Relaxed surfaces of CsLiO (P21/c)

Miller indices refer to the conventional cell with roughly a = 6.5 Å, b = 6.2 Å, c = 6.5 Å, beta = 118.9°. A slab's termination, or an adsorbate's site, needn't be the most stable one. Unless it was free, the lattice is the bulk crystal's, which may come from another functional.

A (100) slab (8 Cs, 8 Li and 8 O atoms), relaxed in r2SCAN+rVV10:
24
Lattice="6.1991 0 0 0 6.4707 0 0 0 25.6454" pbc="T T F"
Cs 0.175 1.504 8.12
Cs 2.925 4.74 8.12
O 4.168 2.712 9.607
O 5.131 5.948 9.607
Li 3.812 0.837 9.719
Li 5.486 4.073 9.719
Li 2.357 2.447 10.164
Li 0.742 5.683 10.164
O 2.029 0.577 10.298
O 1.071 3.812 10.298
Cs 5.946 1.746 11.741
Cs 3.352 4.981 11.741
Cs 2.847 1.674 13.904
Cs 0.253 4.91 13.904
O 5.128 2.843 15.348
O 4.17 6.079 15.348
Li 5.457 0.973 15.481
Li 3.842 4.208 15.481
Li 0.713 2.583 15.926
Li 2.387 5.818 15.926
O 1.069 0.708 16.039
O 2.031 3.943 16.039
Cs 3.274 1.916 17.526
Cs 6.025 5.151 17.526

A (010) slab (8 Cs, 8 Li and 8 O atoms), relaxed in r2SCAN+rVV10:
24
Lattice="6.4707 0 0 -3.143 5.6917 0 0 0 29.4012" pbc="T T F"
Cs 4.345 1.602 8.17
Li 0.763 2.356 9.638
O 2.515 2.447 9.731
O -0.731 2.223 10.58
Li 3.965 2.763 10.928
Cs 1.714 4.778 11.21
Cs 1.548 0.929 12.047
Li -0.792 3.111 12.325
O 3.831 3.513 12.673
O 0.567 3.21 13.657
Li 2.445 3.198 13.948
Cs 4.771 1.1 14.335
Cs -1.443 4.592 15.066
Li 0.883 2.493 15.453
O 2.761 2.482 15.744
O -0.503 2.179 16.728
Li 4.119 2.581 17.076
Cs 1.78 4.763 17.354
Cs 1.614 0.914 18.191
Li -0.637 2.929 18.473
O 4.058 3.469 18.821
O 0.813 3.245 19.67
Li 2.565 3.336 19.764
Cs -1.017 4.09 21.232

A (100) slab (12 Cs, 12 Li and 12 O atoms), relaxed in r2SCAN+rVV10 with the first 12 atoms held:
36
Lattice="6.1991 0 0 0 6.4707 0 0 0 31.3371" pbc="T T F"
Cs 2.788 1.653 13.882
Cs 0.312 4.889 13.882
O 5.166 2.826 15.228
O 4.133 6.061 15.228
Li 5.462 0.949 15.4
Li 3.836 4.184 15.4
Li 0.737 2.564 15.937
Li 2.363 5.799 15.937
O 1.033 0.686 16.109
O 2.066 3.922 16.109
Cs 3.411 1.859 17.455
Cs 5.888 5.094 17.455
Cs 0.186 1.511 8.124
Cs 2.914 4.746 8.124
O 4.162 2.724 9.59
O 5.136 5.959 9.59
Li 3.809 0.848 9.708
Li 5.49 4.083 9.708
Li 2.353 2.46 10.181
Li 0.747 5.696 10.181
O 2.034 0.589 10.325
O 1.065 3.825 10.325
Cs 5.909 1.755 11.74
Cs 3.389 4.99 11.74
Cs 0.29 1.758 19.597
Cs 2.81 4.993 19.597
O 4.165 2.923 21.013
O 5.134 6.159 21.013
Li 3.846 1.052 21.156
Li 5.452 4.287 21.156
Li 2.39 2.665 21.629
Li 0.709 5.9 21.629
O 2.037 0.789 21.747
O 1.063 4.024 21.747
Cs 6.013 2.002 23.213
Cs 3.285 5.237 23.213
